Relaxed point defects in InTe (C2/m)

Each is one defect in a periodic cell, named by the atoms that it adds and removes. Nearby atoms may have rearranged, and its site needn't be the most stable one. Unless it was free, the lattice is the bulk crystal's, which may come from another functional.

One interstitial Te atom (In24Te25, charge -1, atomic moments summing to 0.6 μB), loosely relaxed in r2SCAN+rVV10:
49
Lattice="-9.1692 6.4729 -0.2303 -2.4653 4.3153 10.6992 9.1692 10.7882 0.2303" pbc="T T T"
In -2.027 15.134 0.387
In -2.666 6.449 0.667
In -2.721 10.834 0.725
In 6.402 12.786 0.854
Te 4.558 9.135 1.18
Te -0.852 17.373 1.649
Te -1.238 4.204 1.659
Te -1.034 12.943 1.722
Te -1.167 8.642 1.755
Te -6.864 8.664 1.854
In -5.063 6.491 2.017
Te 2.289 15.118 1.986
Te 1.891 6.255 2.079
In -5.131 10.903 2.081
Te 1.756 10.996 2.079
In 3.959 12.772 2.175
In 2.912 8.616 3.553
In -2.121 17.312 4.246
In -2.277 4.275 4.327
In -2.246 8.648 4.438
In -2.171 12.936 4.382
Te -4.101 6.463 4.715
Te -4.094 10.842 4.75
Te 5.052 12.876 4.817
Te -3.781 15.157 4.996
Te -7.415 8.713 5.668
Te 1.646 15.132 5.797
Te 1.635 6.521 5.983
Te 1.698 10.769 5.963
In -0.212 4.316 6.24
In -0.136 17.36 6.193
In -0.141 12.953 6.283
In -0.248 8.67 6.416
In -6.482 8.645 8.371
In -6.512 12.922 8.45
Te 4.573 13.019 8.51
In 2.579 15.156 8.526
Te -4.654 6.476 8.554
Te -4.611 10.793 8.589
In 2.716 10.803 8.625
Te -10.486 10.881 8.678
Te -4.652 15.088 8.664
Te -1.371 17.403 8.789
Te -1.29 13.002 8.92
Te -1.179 8.84 9.064
In -8.929 8.703 9.665
In -8.952 13.063 9.749
In 0.165 15.227 9.981
In 0.57 11.31 10.303

In in place of one Te atom (In25Te23, charge +3), relaxed in r2SCAN+rVV10:
48
Lattice="-9.1692 6.4729 -0.2303 -2.4653 4.3153 10.6992 9.1692 10.7882 0.2303" pbc="T T T"
In -2.768 6.502 0.628
In -2.342 10.818 0.587
In -2.698 2.083 0.682
In 6.781 8.576 0.879
Te -6.946 8.794 1.742
Te -1.211 4.404 1.814
Te -0.95 12.927 1.835
Te -1.105 8.519 1.872
In -4.815 10.612 1.868
Te 8.105 10.828 2.032
In -5.143 6.545 2.066
Te 2.253 10.808 2.125
Te 2.182 15.182 2.075
In 1.219 6.323 2.296
In 4.386 8.984 2.251
In 4.07 13.07 2.338
In -2.382 4.373 4.487
In -2.411 8.686 4.497
In -2.234 12.968 4.465
In -2.255 17.311 4.474
Te -4.226 10.91 4.624
Te -4.121 15.112 4.742
Te -4.253 6.53 4.77
Te 4.995 12.949 5.012
Te 1.494 6.481 5.68
Te -7.537 8.608 5.676
Te 1.639 10.745 5.978
Te 1.661 15.059 5.974
In -0.263 4.234 6.274
In -0.293 8.663 6.324
In -0.186 17.217 6.34
In -0.199 12.925 6.407
In -6.555 12.871 8.247
In -6.556 8.563 8.371
Te -4.697 10.743 8.539
Te -4.566 14.962 8.494
Te -4.633 6.458 8.617
In 2.824 10.696 8.559
In 2.676 15.083 8.646
Te -10.545 10.761 8.698
Te 4.565 12.908 8.798
Te -1.368 8.683 9.001
Te -1.353 17.225 8.974
Te -1.266 12.874 9.103
In -8.995 12.941 9.624
In 0.381 10.719 10.007
In 0.259 15.124 10.007
In 0.208 19.411 9.977

Te in place of one In atom (In23Te25, charge +1), relaxed in r2SCAN+rVV10:
48
Lattice="-9.1692 6.4729 -0.2303 -2.4653 4.3153 10.6992 9.1692 10.7882 0.2303" pbc="T T T"
In -2.595 2.132 0.717
In -2.641 6.469 0.709
In -2.668 10.748 0.703
In 6.534 8.621 0.981
Te -1.057 4.324 1.729
Te -1.075 12.917 1.71
Te -1.093 8.632 1.77
Te -6.944 8.665 1.824
Te -0.977 17.242 1.784
In -5.065 6.529 2.033
In -5.092 10.826 2.03
Te 2.253 6.538 2.114
Te 2.25 10.833 2.105
Te 2.307 15.105 2.076
In 4.114 8.69 2.319
In 4.157 12.945 2.305
In -2.206 17.263 4.339
In -2.22 4.382 4.357
In -2.274 8.644 4.414
In -2.248 12.885 4.353
Te -4.13 6.474 4.746
Te -4.182 10.787 4.74
Te -4.006 15.129 4.8
Te 5.173 12.946 5.031
Te -7.38 8.791 5.594
Te 1.67 6.509 5.939
Te 1.684 14.914 5.85
Te 1.676 10.775 5.964
In -0.206 4.382 6.279
In -0.217 8.64 6.31
In -0.279 12.833 6.32
Te 0 17.268 6.487
In -6.596 8.575 8.394
In -6.561 12.899 8.409
Te -4.725 6.417 8.595
Te -4.731 10.724 8.608
Te -4.707 15.052 8.612
In 2.519 15.095 8.641
In 2.607 10.739 8.673
Te -10.54 10.786 8.69
Te 4.4 12.963 8.875
Te -1.384 8.642 8.953
Te -1.408 12.934 8.964
Te -1.705 17.287 9.108
In -8.984 12.965 9.734
In 0.183 10.804 10.008
In 0.064 15.177 9.972
In 0.116 19.376 9.951

Te in place of one In atom (In23Te25, charge +3), loosely relaxed in r2SCAN+rVV10:
48
Lattice="-9.1692 6.4729 -0.2303 -2.4653 4.3153 10.6992 9.1692 10.7882 0.2303" pbc="T T T"
In -2.716 2.102 0.702
In -2.803 6.583 0.834
In -2.791 10.723 0.809
In 6.485 8.653 0.914
Te -1.267 4.362 1.723
Te -1.189 12.919 1.688
Te -1.14 8.644 1.836
Te 8.094 10.801 1.937
Te 2.21 15.135 1.906
Te 2.142 10.802 2.009
Te 2.203 6.535 2.085
In -5.243 6.563 2.23
In 4.011 12.925 2.229
In 4.071 8.712 2.3
In -5.198 10.821 2.267
Te -7.163 8.702 2.764
In -2.439 4.281 4.314
In -2.313 17.294 4.299
In -2.203 13.013 4.38
In -2.323 8.667 4.47
Te -4.112 15.12 4.754
Te -4.148 6.481 4.865
Te -4.072 10.878 4.881
Te 4.947 12.915 4.944
Te -7.561 8.604 5.67
Te 1.6 6.436 5.828
Te 1.737 15.08 5.849
Te 1.766 10.765 5.896
In -0.315 4.339 6.113
In -0.146 8.68 6.218
In -0.12 12.91 6.235
In -0.259 17.082 6.154
In -6.423 12.896 8.119
In -6.434 8.553 8.431
Te -4.62 6.438 8.616
In 2.798 10.806 8.552
In 2.655 15.073 8.573
Te -4.708 10.763 8.728
Te -10.475 10.876 8.651
Te -4.692 15.008 8.702
Te 4.613 12.994 8.828
Te -1.387 17.192 8.823
Te -1.286 12.827 8.886
Te -1.056 8.576 9.021
In 0.165 19.334 9.806
Te -8.832 12.899 9.875
In 0.216 15.063 9.925
In 0.473 10.928 10.069

Te in place of one In atom (In23Te25, charge -1), relaxed in r2SCAN+rVV10:
48
Lattice="-9.1692 6.4729 -0.2303 -2.4653 4.3153 10.6992 9.1692 10.7882 0.2303" pbc="T T T"
In -2.633 2.088 0.741
In -2.674 6.432 0.73
In -2.663 10.737 0.695
In 6.531 8.612 1.01
Te -1.069 12.886 1.701
Te -1.102 4.291 1.759
Te -1.114 8.6 1.771
Te -6.926 8.655 1.824
Te -1.039 17.231 1.868
In -5.076 10.828 2.04
Te 2.249 10.78 2.05
In -5.076 6.493 2.089
Te 2.25 6.518 2.079
Te 2.26 15.117 2.06
In 4.092 12.946 2.279
In 4.123 8.667 2.358
In -2.242 4.263 4.429
In -2.275 8.648 4.432
In -2.14 12.913 4.41
In -2.269 17.35 4.484
Te -4.122 10.836 4.733
Te -4.086 6.45 4.783
Te -4.005 15.107 4.811
Te 4.989 12.947 4.986
Te -7.156 8.75 5.525
Te 1.878 15.019 5.774
Te 1.613 6.48 5.919
Te 1.699 10.705 5.95
In -0.113 4.126 6.241
In -0.009 13.02 6.21
In -0.217 8.627 6.319
Te -0.545 17.946 6.687
In -6.62 8.492 8.309
In -6.583 12.88 8.364
In 2.521 15.136 8.47
Te -4.684 6.406 8.647
Te -4.777 10.696 8.64
In 2.64 10.726 8.646
Te -10.482 10.773 8.648
Te -4.695 15.007 8.605
Te -1.303 12.935 8.833
Te 4.386 12.971 8.912
Te -1.381 8.647 8.969
Te -1.802 17.246 9.297
In -8.979 12.952 9.727
In 0.118 15.192 9.898
In 0.104 19.327 9.937
In 0.213 10.815 9.972

Te in place of one In atom (In23Te25, charge -3), loosely relaxed in r2SCAN+rVV10:
48
Lattice="-9.1692 6.4729 -0.2303 -2.4653 4.3153 10.6992 9.1692 10.7882 0.2303" pbc="T T T"
In -2.869 6.868 0.258
In -2.759 10.632 0.465
In -2.69 2.203 0.681
In 6.482 8.579 0.947
Te -1.294 4.437 1.653
Te -1.153 8.651 1.779
Te -1.166 12.941 1.805
Te 2.194 6.481 2.023
In -5.005 6.572 2.031
Te -6.99 8.681 2.025
In -5.055 10.84 2.031
Te 8 10.799 1.982
Te 2.183 10.821 2.099
Te 2.287 15.192 2.055
In 4.039 8.638 2.263
In 4.056 12.972 2.251
In -2.264 4.295 4.318
In -2.301 8.707 4.427
In -2.286 12.942 4.419
In -2.29 17.268 4.423
Te -4.11 6.481 4.749
Te -4.157 15.103 4.743
Te -4.202 10.834 4.755
Te 4.991 12.939 4.959
Te 1.465 6.423 5.74
Te -7.532 8.616 5.742
Te 1.614 10.687 5.966
Te 1.601 15.049 5.957
In -0.254 4.313 6.256
In -0.265 8.507 6.323
In -0.233 12.852 6.334
In -0.213 17.256 6.336
In -6.314 8.812 8.335
Te -4.26 10.62 8.414
Te -4.73 6.397 8.59
In 2.768 10.444 8.616
In 2.623 15.029 8.64
Te -4.098 15.348 8.591
Te -10.62 10.622 8.675
Te 4.397 12.856 8.847
Te -1.453 8.536 8.971
Te -1.233 12.84 9.023
Te -1.152 17.358 9.046
Te -6.781 13.219 9.212
In -8.708 8.74 9.742
In -9.329 12.83 9.91
In 0.327 10.58 9.959
In 0.245 15.079 10.022

Te in place of one In atom (In23Te25, charge +2, atomic moments summing to 0.6 μB), loosely relaxed in r2SCAN+rVV10:
48
Lattice="-9.1692 6.4729 -0.2303 -2.4653 4.3153 10.6992 9.1692 10.7882 0.2303" pbc="T T T"
In -2.723 2.141 0.716
In -2.783 6.536 0.812
In -2.727 10.759 0.791
In 6.513 8.649 0.929
Te -1.205 4.356 1.73
Te -1.12 12.937 1.697
Te -1.132 8.633 1.81
Te 2.172 10.803 2.03
Te 8.074 10.825 1.954
Te 2.162 15.153 2.045
Te 2.225 6.54 2.083
In -5.202 6.547 2.194
In -5.129 10.849 2.193
In 4.092 8.71 2.292
In 4.008 12.968 2.259
Te -7.04 8.733 2.43
In -2.382 4.292 4.336
In -2.281 17.3 4.348
In -2.328 8.675 4.431
In -2.195 13.002 4.372
Te -4.092 15.119 4.746
Te -4.129 6.485 4.844
Te -4.079 10.881 4.847
Te 4.972 12.931 4.958
Te -7.496 8.584 5.707
Te 1.578 6.417 5.838
Te 1.758 10.771 5.903
Te 1.709 15.096 5.903
In -0.254 4.221 6.123
In -0.153 8.671 6.18
In -0.129 12.92 6.247
In -0.227 17.18 6.227
In -6.487 12.898 8.161
In -6.548 8.555 8.426
Te -4.666 6.464 8.634
Te -10.538 10.771 8.599
In 2.766 10.791 8.568
In 2.655 15.077 8.602
Te -4.761 10.75 8.709
Te -4.701 15.004 8.678
Te 4.59 12.971 8.835
Te -1.307 12.839 8.894
Te -1.389 17.199 8.887
Te -1.142 8.583 8.959
Te -8.975 12.869 9.829
In 0.215 15.066 9.943
In 0.418 10.895 10.05
In 0.165 19.333 9.962

Te in place of one In atom (In23Te25, charge -2, atomic moments summing to 0.6 μB), relaxed in r2SCAN+rVV10:
48
Lattice="-9.1692 6.4729 -0.2303 -2.4653 4.3153 10.6992 9.1692 10.7882 0.2303" pbc="T T T"
In -2.61 2.049 0.707
In -2.663 6.431 0.731
In -2.683 10.745 0.711
In 6.533 8.645 0.98
Te -1.093 4.279 1.724
Te -1.126 12.894 1.75
Te -0.944 17.219 1.669
Te -6.935 8.64 1.826
Te -1.116 8.612 1.774
In -5.073 6.477 2.081
Te 2.25 6.515 2.061
In -5.097 10.814 2.05
Te 2.26 10.787 2.062
Te 2.292 15.098 2.057
In 4.141 12.932 2.3
In 4.135 8.671 2.364
In -2.207 4.21 4.41
In -2.282 8.612 4.434
In -2.26 12.922 4.433
In -2.057 17.203 4.512
Te -4.161 10.773 4.744
Te -4.073 6.403 4.761
Te -4.139 15.064 4.825
Te 5.101 12.868 4.964
Te -7.101 8.749 5.527
Te 1.82 14.991 5.745
Te 1.615 6.455 5.924
Te 1.651 10.728 5.936
In -0.103 13.032 6.21
In -0.136 4.075 6.292
In -0.206 8.608 6.305
Te -0.389 18.079 6.863
In -6.599 8.562 8.321
In -6.586 12.894 8.363
In 2.476 15.176 8.43
Te -4.713 6.435 8.602
In 2.624 10.75 8.614
Te -4.714 15.035 8.619
Te -10.536 10.814 8.694
Te -4.722 10.759 8.651
Te -1.321 12.962 8.874
Te 4.346 12.995 8.874
Te -1.377 8.656 8.955
Te -1.83 17.273 9.377
In -8.988 12.957 9.73
In 0.105 15.237 9.918
In 0.093 19.36 9.905
In 0.209 10.829 9.959
